Relaxed structures from a DFT study of Cu substituting for Si at the Σ11 (113)[1-10] symmetric tilt grain boundary in fluorite CoSi2

They can include metastable forms and reference structures, such as a clean host or a free molecule. Learned potentials proposed many of the starting structures, and made any amorphous part.

A slab (60 Co, 1 Cu and 119 Si atoms, net moment 1.4 μB), relaxed in r2SCAN with the first 26 atoms held:
180
Lattice="9.3966 6.233 0 -5.638 6.233 0 0 0 36.9" pbc="T T F"
Si 1.898 6.158 16.86
Si 3.777 12.391 16.86
Si -1.894 6.297 16.988
Si 5.623 6.297 16.988
Co -0.006 2.196 17.152
Co 1.874 8.429 17.152
Si -3.769 4.502 17.34
Si 3.748 4.502 17.34
Si -0.004 4.662 17.339
Si 1.875 10.895 17.339
Co -3.834 6.801 18.39
Co 3.683 6.801 18.39
Co 0.057 6.857 18.439
Co 7.574 6.857 18.439
Si -1.757 2.994 18.504
Si 1.75 2.966 18.503
Si 0.123 9.226 18.504
Si 3.63 9.199 18.503
Si -3.775 4.689 19.567
Si 3.742 4.689 19.567
Si 0.009 4.753 19.599
Si 1.889 10.986 19.599
Si -1.894 6.41 19.857
Si 5.624 6.41 19.857
Si 0.006 0.122 19.954
Si 1.886 6.355 19.954
Si -0.045 3.308 6.503
Si 1.833 9.542 6.502
Co 0.043 5.593 6.836
Co 7.56 5.593 6.836
Si 0.107 7.9 7.226
Si 7.625 7.901 7.226
Si 1.733 1.738 7.259
Si 3.612 7.972 7.258
Si -1.783 6.137 7.972
Si 5.734 6.137 7.972
Si -5.604 6.228 7.971
Si 1.913 6.228 7.971
Co -1.922 8.365 8.243
Co 5.595 8.365 8.242
Co -0.018 2.237 8.615
Co 1.861 8.47 8.614
Si -3.781 4.382 8.699
Si 3.736 4.382 8.699
Si 0.026 4.478 8.771
Si 1.905 10.711 8.771
Si -1.976 2.723 9.588
Si 1.93 2.734 9.623
Si -0.096 8.956 9.588
Si 3.809 8.967 9.623
Co -1.923 5.004 9.905
Co 1.917 5.004 9.946
Co 5.594 5.004 9.905
Co 3.797 11.237 9.946
Si -1.897 7.276 10.334
Si 5.621 7.276 10.334
Si -0.006 0.996 10.457
Si 1.873 7.229 10.457
Si -0.017 5.571 11.12
Si 7.501 5.571 11.12
Si -3.75 5.572 11.176
Si 3.767 5.572 11.176
Co 1.9 1.593 11.616
Co -0.039 7.819 11.599
Co 3.779 7.826 11.616
Co 7.478 7.819 11.598
Si -1.896 3.874 11.955
Si 1.89 3.88 11.966
Si 5.621 3.874 11.955
Si 3.769 10.113 11.966
Si -0.014 2.16 12.794
Si -1.883 8.397 12.834
Si 1.866 8.394 12.794
Si 5.634 8.397 12.834
Co -0.008 4.467 13.11
Co 1.871 10.7 13.11
Co -3.758 4.452 13.177
Co 3.759 4.453 13.177
Si -3.767 6.714 13.621
Si 0 6.716 13.613
Si 3.751 6.714 13.621
Si 7.517 6.716 13.613
Si -1.875 5.024 14.346
Si 1.865 5.026 14.338
Si 5.642 5.024 14.346
Si 3.744 11.259 14.338
Co -0.007 1.048 14.874
Co -1.88 7.261 14.885
Co 1.873 7.281 14.874
Co 5.638 7.261 14.885
Si 3.762 3.315 15.136
Si -0.011 3.357 15.059
Si 5.642 9.548 15.136
Si 1.868 9.591 15.059
Si 1.946 1.596 16.057
Si 3.825 7.829 16.057
Si -0.081 7.85 16.075
Si 7.436 7.85 16.076
Co -1.856 3.929 16.399
Co 1.845 3.88 16.38
Co 5.661 3.929 16.399
Co 3.724 10.113 16.38
Co 1.869 4.016 20.517
Co -1.876 4.077 20.497
Co 5.641 4.077 20.499
Co 3.748 10.249 20.518
Si 1.879 1.739 20.763
Si -0.007 7.998 20.758
Si 3.757 7.971 20.761
Si 7.515 7.999 20.757
Si -0.012 3.45 21.745
Si 3.764 3.459 21.746
Si 1.865 9.687 21.748
Si 5.645 9.689 21.739
Co -1.882 7.414 21.935
Co 5.64 7.411 21.925
Co -0.002 1.178 21.953
Co 1.874 7.413 21.951
Si -1.885 5.17 22.517
Si 1.88 5.163 22.51
Si 5.629 5.168 22.521
Si 3.753 11.395 22.512
Si 3.761 6.847 23.193
Si -3.757 6.851 23.214
Si -0.006 6.862 23.227
Si 7.513 6.856 23.219
Co -3.764 4.59 23.714
Co 0.002 4.599 23.7
Co 3.755 4.594 23.724
Co 1.87 10.831 23.711
Si -0.004 2.3 24.02
Si -1.887 8.525 24.033
Si 1.867 8.532 24.018
Si 5.631 8.519 24.02
Si -1.873 4.018 24.876
Si 1.871 4.016 24.893
Si 5.637 4.024 24.913
Si 3.75 10.246 24.877
Co 1.857 1.718 25.238
Co 3.73 7.935 25.208
Co 0.007 7.979 25.249
Co 7.527 7.967 25.236
Si -3.763 5.713 25.69
Si 0.03 5.73 25.671
Si 3.741 5.704 25.711
Si 7.539 5.723 25.687
Si -1.88 7.412 26.438
Si 5.628 7.407 26.415
Si -0.016 1.186 26.501
Si 1.866 7.403 26.495
Co 1.839 5.129 26.944
Co -1.821 5.163 26.88
Co 5.677 5.178 26.93
Co 3.744 11.387 26.926
Si 3.726 9.08 27.135
Si 1.849 2.826 27.197
Si -1.875 2.873 27.227
Si 0.008 9.079 27.278
Si -3.681 4.615 28.006
Si 3.802 4.618 28.014
Si 1.834 10.816 28.128
Si -0.073 4.581 28.174
Co 5.579 8.606 28.331
Co -1.939 8.576 28.414
Co 1.939 8.593 28.482
Co -0.042 2.319 28.575
Si -0.008 0.072 28.918
Si -1.938 6.31 28.885
Si 5.625 6.347 28.938
Si 1.829 6.329 28.956
Co 1.898 3.969 29.234
Co 3.792 10.216 29.205
Cu -0.052 7.674 29.527
Si 7.395 8.047 29.569
Si 1.872 1.695 29.679
Si 3.798 7.948 29.664
Co -3.797 5.682 29.982
Co 3.718 5.706 29.984
Si 3.966 3.518 30.317
Si 5.783 9.723 30.415

A slab (60 Co, 1 Cu and 119 Si atoms, net moment 2.1 μB), relaxed in r2SCAN with the first 26 atoms held:
180
Lattice="9.3966 6.233 0 -5.638 6.233 0 0 0 36.9" pbc="T T F"
Si 1.898 6.158 16.86
Si 3.777 12.391 16.86
Si -1.894 6.297 16.988
Si 5.623 6.297 16.988
Co -0.006 2.196 17.152
Co 1.874 8.429 17.152
Si -3.769 4.502 17.34
Si 3.748 4.502 17.34
Si -0.004 4.662 17.339
Si 1.875 10.895 17.339
Co -3.834 6.801 18.39
Co 3.683 6.801 18.39
Co 0.057 6.857 18.439
Co 7.574 6.857 18.439
Si -1.757 2.994 18.504
Si 1.75 2.966 18.503
Si 0.123 9.226 18.504
Si 3.63 9.199 18.503
Si -3.775 4.689 19.567
Si 3.742 4.689 19.567
Si 0.009 4.753 19.599
Si 1.889 10.986 19.599
Si -1.894 6.41 19.857
Si 5.624 6.41 19.857
Si 0.006 0.122 19.954
Si 1.886 6.355 19.954
Si -0.046 3.308 6.503
Si 1.834 9.541 6.502
Co 0.043 5.592 6.836
Co 7.56 5.592 6.836
Si 0.108 7.9 7.226
Si 7.625 7.9 7.226
Si 1.733 1.738 7.259
Si 3.613 7.971 7.258
Si -1.783 6.137 7.972
Si 5.734 6.137 7.972
Si -5.604 6.228 7.971
Si 1.913 6.227 7.971
Co -1.922 8.365 8.243
Co 5.595 8.365 8.243
Co -0.018 2.237 8.615
Co 1.861 8.47 8.614
Si -3.781 4.382 8.699
Si 3.736 4.382 8.698
Si 0.026 4.477 8.771
Si 1.905 10.71 8.771
Si -1.976 2.723 9.588
Si 1.931 2.734 9.623
Si -0.096 8.956 9.588
Si 3.81 8.967 9.623
Co -1.923 5.003 9.905
Co 1.917 5.003 9.946
Co 5.594 5.003 9.905
Co 3.797 11.236 9.946
Si -1.897 7.275 10.334
Si 5.621 7.275 10.334
Si -0.006 0.995 10.457
Si 1.873 7.229 10.457
Si -0.017 5.571 11.12
Si 7.501 5.571 11.12
Si -3.75 5.572 11.176
Si 3.768 5.572 11.176
Co 1.9 1.593 11.616
Co -0.039 7.819 11.599
Co 3.779 7.826 11.616
Co 7.478 7.818 11.598
Si -1.896 3.873 11.955
Si 1.89 3.88 11.966
Si 5.622 3.873 11.955
Si 3.769 10.113 11.966
Si -0.014 2.16 12.794
Si -1.883 8.397 12.834
Si 1.866 8.393 12.794
Si 5.634 8.397 12.834
Co -0.008 4.467 13.11
Co 1.871 10.7 13.11
Co -3.758 4.452 13.177
Co 3.759 4.452 13.177
Si -3.767 6.714 13.621
Si 0 6.716 13.613
Si 3.751 6.714 13.621
Si 7.517 6.715 13.613
Si -1.875 5.024 14.346
Si 1.865 5.026 14.338
Si 5.642 5.024 14.346
Si 3.744 11.259 14.338
Co -0.007 1.048 14.874
Co -1.88 7.261 14.885
Co 1.873 7.281 14.874
Co 5.638 7.261 14.885
Si 3.762 3.315 15.136
Si -0.011 3.357 15.059
Si 5.642 9.548 15.135
Si 1.869 9.59 15.059
Si 1.946 1.595 16.057
Si 3.825 7.828 16.057
Si 7.436 7.85 16.075
Si -0.081 7.85 16.075
Co -1.856 3.929 16.399
Co 1.845 3.879 16.38
Co 5.661 3.929 16.399
Co 3.724 10.113 16.38
Co 1.869 4.015 20.517
Co -1.877 4.078 20.498
Co 5.642 4.078 20.498
Co 3.748 10.249 20.517
Si 1.877 1.737 20.76
Si -0.007 8 20.758
Si 3.757 7.972 20.762
Si 7.511 8 20.758
Si -0.013 3.452 21.743
Si 3.766 3.459 21.743
Si 5.642 9.692 21.744
Si 1.867 9.689 21.751
Co -1.883 7.415 21.931
Co 5.636 7.414 21.931
Co -0.004 1.179 21.951
Co 1.874 7.415 21.951
Si -1.891 5.172 22.517
Si 1.875 5.166 22.508
Si 5.635 5.171 22.52
Si 3.757 11.395 22.508
Si -3.758 6.851 23.208
Si -0.008 6.864 23.224
Si 3.759 6.851 23.205
Si 7.511 6.859 23.22
Co -3.767 4.594 23.722
Co -0.006 4.602 23.699
Co 3.756 4.595 23.718
Co 1.881 10.836 23.713
Si -0.011 2.302 24.012
Si -1.893 8.524 24.029
Si 1.867 8.534 24.017
Si 5.631 8.521 24.029
Si -1.878 4.019 24.884
Si 1.869 4.017 24.879
Si 5.64 4.029 24.891
Si 3.752 10.252 24.898
Co 1.842 1.716 25.228
Co 3.728 7.947 25.225
Co 0.002 7.984 25.244
Co 7.534 7.968 25.238
Si -3.769 5.708 25.704
Si 0.027 5.734 25.666
Si 3.751 5.711 25.701
Si 7.55 5.722 25.695
Si -1.892 7.409 26.423
Si 5.638 7.383 26.409
Si -0.019 1.167 26.507
Si 1.852 7.419 26.5
Co 5.693 5.147 26.916
Co -1.822 5.172 26.89
Co 1.849 5.155 26.908
Co 3.738 11.373 26.963
Si -1.85 2.864 27.234
Si 1.81 2.852 27.174
Si -0.029 9.092 27.249
Si 3.692 9.06 27.174
Si -3.669 4.58 28.001
Si 3.825 4.625 28.012
Si -0.078 4.571 28.159
Si 1.824 10.801 28.184
Co 5.587 8.581 28.31
Co -1.969 8.577 28.377
Co -0.028 2.299 28.569
Co 1.829 8.541 28.587
Si -1.848 6.297 28.939
Si 1.902 6.311 28.906
Si 5.667 6.319 28.946
Si 0.101 0.069 28.964
Co 1.893 4.047 29.172
Co 3.797 10.185 29.217
Si 7.407 7.995 29.556
Si -0.124 8.063 29.581
Si 3.811 7.927 29.655
Cu 1.925 1.683 29.828
Co -3.698 5.556 29.99
Co 3.759 5.691 29.974
Si 3.779 3.474 30.411
Si 5.804 9.638 30.415

A slab (60 Co and 120 Si atoms, net moment 1.2 μB), relaxed in r2SCAN with the first 26 atoms held:
180
Lattice="9.3966 6.233 0 -5.638 6.233 0 0 0 36.9" pbc="T T F"
Si 1.898 6.158 16.86
Si 3.777 12.391 16.86
Si -1.894 6.297 16.988
Si 5.623 6.297 16.988
Co -0.006 2.196 17.152
Co 1.874 8.429 17.152
Si -3.769 4.502 17.34
Si 3.748 4.502 17.34
Si -0.004 4.662 17.339
Si 1.875 10.895 17.339
Co -3.834 6.801 18.39
Co 3.683 6.801 18.39
Co 0.057 6.857 18.439
Co 7.574 6.857 18.439
Si -1.757 2.994 18.504
Si 1.75 2.966 18.503
Si 0.123 9.226 18.504
Si 3.63 9.199 18.503
Si -3.775 4.689 19.567
Si 3.742 4.689 19.567
Si 0.009 4.753 19.599
Si 1.889 10.986 19.599
Si -1.894 6.41 19.857
Si 5.624 6.41 19.857
Si 0.006 0.122 19.954
Si 1.886 6.355 19.954
Si 0.006 3.081 6.467
Co -0.02 5.323 6.808
Si 0.026 7.512 6.929
Co 7.307 5.316 7.008
Si 0.102 9.804 7.074
Si 1.88 1.632 7.288
Si 7.594 7.698 7.273
Si 3.72 7.793 7.362
Si 1.805 6.11 7.945
Si -1.845 6.227 7.886
Si 3.712 12.247 7.986
Si 5.575 6.146 8.056
Co -1.706 8.582 8.185
Co 1.784 8.429 8.262
Co 5.626 8.372 8.306
Co 0.061 1.999 8.555
Si -3.849 4.375 8.708
Si -0.002 4.291 8.768
Si 3.747 4.532 8.755
Si 1.903 10.622 8.961
Si -1.888 2.705 9.57
Si 1.972 2.739 9.569
Si 3.735 8.944 9.592
Si 0.005 8.994 9.666
Co -1.944 5.03 9.815
Co 1.868 5.013 9.935
Co 5.611 5.028 10.039
Co 3.766 11.185 10.061
Si -1.854 7.303 10.264
Si 1.857 7.28 10.33
Si 5.637 7.306 10.392
Si 0 0.954 10.499
Si -0.044 5.56 11.086
Si -3.739 5.559 11.167
Si 3.715 5.574 11.195
Si 7.503 5.602 11.205
Co 1.937 1.595 11.57
Co -0.013 7.807 11.573
Co 3.732 7.823 11.586
Co 7.501 7.856 11.613
Si -1.895 3.902 11.914
Si 1.886 3.871 11.955
Si 5.623 3.861 12.02
Si 3.763 10.08 12.027
Si 0.019 2.166 12.784
Si -1.867 8.389 12.819
Si 1.859 8.388 12.8
Si 5.619 8.391 12.818
Co -0.011 4.471 13.094
Co 3.746 4.443 13.188
Co -3.747 4.451 13.177
Co 1.87 10.695 13.157
Si -3.754 6.719 13.598
Si 0.001 6.717 13.6
Si 3.741 6.717 13.608
Si 7.518 6.726 13.623
Si -1.868 5.025 14.342
Si 1.857 5.025 14.337
Si 5.633 5.032 14.365
Si 3.756 11.264 14.352
Co 0.007 1.053 14.867
Co -1.877 7.262 14.878
Co 1.869 7.275 14.877
Co 5.629 7.266 14.882
Si 3.76 3.309 15.142
Si -0.01 3.361 15.052
Si 5.643 9.549 15.134
Si 1.87 9.579 15.078
Si 1.948 1.594 16.056
Si -0.082 7.845 16.076
Si 3.82 7.827 16.056
Si 7.438 7.853 16.064
Co -1.854 3.93 16.397
Co 1.844 3.879 16.38
Co 5.658 3.926 16.405
Co 3.727 10.112 16.386
Co 1.868 4.016 20.518
Co -1.876 4.078 20.5
Co 5.641 4.078 20.498
Co 3.749 10.249 20.517
Si 1.879 1.738 20.759
Si -0.006 7.999 20.758
Si 3.758 7.971 20.759
Si 7.511 8 20.758
Si -0.013 3.453 21.746
Si 3.764 3.459 21.744
Si 1.866 9.686 21.745
Si 5.643 9.692 21.745
Co -0.003 1.18 21.95
Co -1.881 7.415 21.931
Co 1.876 7.413 21.949
Co 5.636 7.415 21.93
Si -1.887 5.171 22.521
Si 1.877 5.164 22.509
Si 5.63 5.171 22.52
Si 3.757 11.397 22.509
Si -3.757 6.849 23.203
Si 3.76 6.849 23.203
Si -0.006 6.862 23.221
Si 7.511 6.861 23.221
Co -3.764 4.594 23.724
Co -0.001 4.602 23.704
Co 3.753 4.593 23.724
Co 1.878 10.835 23.704
Si -0.01 2.302 24.013
Si -1.891 8.521 24.03
Si 1.87 8.535 24.013
Si 5.626 8.521 24.03
Si -1.874 4.028 24.89
Si 1.869 4.01 24.887
Si 5.643 4.028 24.89
Si 3.748 10.243 24.887
Co 1.844 1.705 25.224
Co 3.723 7.938 25.224
Co 0.012 7.976 25.238
Co 7.529 7.976 25.238
Si -3.77 5.705 25.712
Si 0.033 5.729 25.675
Si 3.748 5.705 25.711
Si 7.55 5.729 25.675
Si -1.886 7.408 26.418
Si 5.632 7.408 26.418
Si -0.024 1.167 26.505
Si 1.856 7.4 26.505
Co 1.842 5.126 26.946
Co -1.815 5.177 26.904
Co 5.702 5.177 26.904
Co 3.721 11.359 26.947
Si 1.809 2.824 27.176
Si -1.876 2.875 27.232
Si 0.004 9.108 27.232
Si 3.688 9.057 27.176
Si -3.681 4.613 28.012
Si 3.837 4.613 28.012
Si -0.067 4.551 28.167
Si 1.812 10.784 28.167
Co -1.944 8.599 28.337
Co 5.573 8.599 28.337
Co -0.042 2.299 28.575
Co 1.837 8.532 28.575
Si 0.011 0.061 28.933
Si -1.862 6.331 28.938
Si 1.89 6.294 28.933
Si 5.656 6.331 28.938
Co 1.913 3.968 29.23
Co 3.792 10.201 29.23
Si -0.124 8.047 29.569
Si 7.394 8.047 29.569
Si 1.911 1.695 29.65
Si 3.791 7.928 29.65
Co -3.761 5.688 29.964
Co 3.756 5.688 29.964
Si 3.923 3.505 30.415
Si 5.802 9.738 30.415

A slab (60 Co, 1 Cu and 119 Si atoms), relaxed in r2SCAN with the first 26 atoms held:
180
Lattice="9.3966 6.233 0 -5.638 6.233 0 0 0 36.9" pbc="T T F"
Si 1.898 6.158 16.86
Si 3.777 12.391 16.86
Si -1.894 6.297 16.988
Si 5.623 6.297 16.988
Co -0.006 2.196 17.152
Co 1.874 8.429 17.152
Si -3.769 4.502 17.34
Si 3.748 4.502 17.34
Si -0.004 4.662 17.339
Si 1.875 10.895 17.339
Co -3.834 6.801 18.39
Co 3.683 6.801 18.39
Co 0.057 6.857 18.439
Co 7.574 6.857 18.439
Si -1.757 2.994 18.504
Si 1.75 2.966 18.503
Si 0.123 9.226 18.504
Si 3.63 9.199 18.503
Si -3.775 4.689 19.567
Si 3.742 4.689 19.567
Si 0.009 4.753 19.599
Si 1.889 10.986 19.599
Si -1.894 6.41 19.857
Si 5.624 6.41 19.857
Si 0.006 0.122 19.954
Si 1.886 6.355 19.954
Si -0.034 3.216 6.486
Co -0.008 5.484 6.839
Co 7.538 5.592 6.921
Si -0.008 7.713 7.218
Si 1.767 1.712 7.295
Si 7.626 7.842 7.265
Cu 5.623 3.848 7.42
Si 3.716 7.829 7.367
Si 1.854 6.16 7.945
Si 5.68 6.184 7.939
Si -1.829 6.149 7.983
Si -5.58 6.183 7.983
Co -1.888 8.417 8.286
Co 5.62 8.397 8.293
Co 1.835 8.47 8.317
Co 0.002 2.173 8.622
Si -3.776 4.399 8.721
Si 3.683 4.426 8.726
Si -0.006 4.412 8.792
Si 1.965 10.688 8.812
Si -1.941 2.732 9.611
Si 1.921 2.754 9.643
Si 3.76 8.98 9.595
Si -0.033 8.926 9.65
Co -1.926 5.017 9.931
Co 1.89 5.046 9.948
Co 5.609 4.974 9.908
Co 3.808 11.229 9.991
Si -1.892 7.288 10.349
Si 1.867 7.302 10.339
Si 5.628 7.263 10.341
Si -0.002 0.986 10.485
Si -0.02 5.576 11.128
Si 7.499 5.566 11.128
Si -3.745 5.578 11.2
Si 3.766 5.573 11.16
Co 1.905 1.602 11.628
Co -0.007 7.813 11.599
Co 3.752 7.824 11.573
Co 7.476 7.814 11.606
Si -1.898 3.87 11.968
Si 1.886 3.888 11.967
Si 5.628 3.872 11.965
Si 3.769 10.1 11.982
Si -0.014 2.162 12.799
Si -1.866 8.396 12.827
Si 1.874 8.389 12.793
Si 5.617 8.39 12.818
Co -0.007 4.465 13.117
Co 1.872 10.699 13.119
Co -3.76 4.446 13.188
Co 3.761 4.456 13.168
Si -3.763 6.712 13.626
Si 0.004 6.715 13.612
Si 3.747 6.722 13.6
Si 7.514 6.715 13.621
Si 1.87 5.029 14.336
Si 5.641 5.027 14.347
Si 3.743 11.259 14.345
Si -1.875 5.028 14.35
Co -0.007 1.046 14.877
Co -1.877 7.266 14.885
Co 1.877 7.28 14.876
Co 5.63 7.262 14.881
Si 3.763 3.317 15.133
Si -0.01 3.355 15.063
Si 5.639 9.543 15.139
Si 1.87 9.587 15.06
Si 1.947 1.595 16.059
Si -0.079 7.849 16.076
Si 3.823 7.827 16.058
Si 7.433 7.849 16.073
Co -1.856 3.928 16.4
Co 1.846 3.88 16.378
Co 5.66 3.93 16.399
Co 3.724 10.112 16.384
Co 1.869 4.016 20.518
Co -1.876 4.078 20.499
Co 5.641 4.078 20.498
Co 3.748 10.249 20.517
Si 1.878 1.738 20.76
Si -0.006 7.999 20.758
Si 3.758 7.971 20.759
Si 7.511 8 20.758
Si -0.013 3.453 21.745
Si 3.764 3.459 21.744
Si 1.867 9.686 21.745
Si 5.643 9.692 21.745
Co -0.004 1.18 21.95
Co -1.882 7.415 21.93
Co 1.876 7.413 21.949
Co 5.636 7.415 21.93
Si -1.887 5.171 22.52
Si 1.877 5.164 22.509
Si 5.63 5.171 22.52
Si 3.756 11.397 22.509
Si -3.758 6.849 23.203
Si 3.76 6.849 23.203
Si -0.006 6.862 23.22
Si 7.511 6.861 23.22
Co -3.765 4.594 23.724
Co -0.001 4.602 23.703
Co 3.753 4.594 23.724
Co 1.878 10.835 23.704
Si -0.01 2.302 24.013
Si -1.891 8.521 24.03
Si 1.87 8.535 24.013
Si 5.626 8.521 24.03
Si -1.874 4.027 24.89
Si 1.869 4.009 24.886
Si 5.643 4.027 24.89
Si 3.748 10.242 24.886
Co 1.844 1.705 25.225
Co 3.723 7.938 25.225
Co 0.012 7.976 25.238
Co 7.529 7.976 25.238
Si -3.77 5.705 25.711
Si 0.033 5.728 25.675
Si 3.747 5.705 25.711
Si 7.55 5.728 25.675
Si -1.886 7.407 26.418
Si 5.631 7.407 26.418
Si -0.024 1.166 26.504
Si 1.855 7.399 26.504
Co 1.842 5.125 26.945
Co -1.815 5.176 26.904
Co 5.703 5.176 26.904
Co 3.721 11.358 26.945
Si 1.808 2.824 27.177
Si -1.875 2.874 27.232
Si 0.004 9.108 27.232
Si 3.687 9.057 27.177
Si -3.681 4.613 28.015
Si 3.836 4.613 28.015
Si -0.067 4.55 28.167
Si 1.812 10.783 28.167
Co -1.944 8.598 28.337
Co 5.573 8.598 28.337
Co -0.043 2.297 28.575
Co 1.837 8.53 28.574
Si 0.012 0.059 28.933
Si -1.862 6.331 28.939
Si 1.891 6.292 28.933
Si 5.655 6.331 28.939
Co 1.913 3.968 29.231
Co 3.792 10.201 29.231
Si -0.123 8.045 29.567
Si 7.394 8.045 29.567
Si 1.912 1.696 29.654
Si 3.791 7.929 29.654
Co -3.76 5.687 29.969
Co 3.757 5.687 29.969
Si 3.923 3.503 30.416
Si 5.802 9.736 30.416
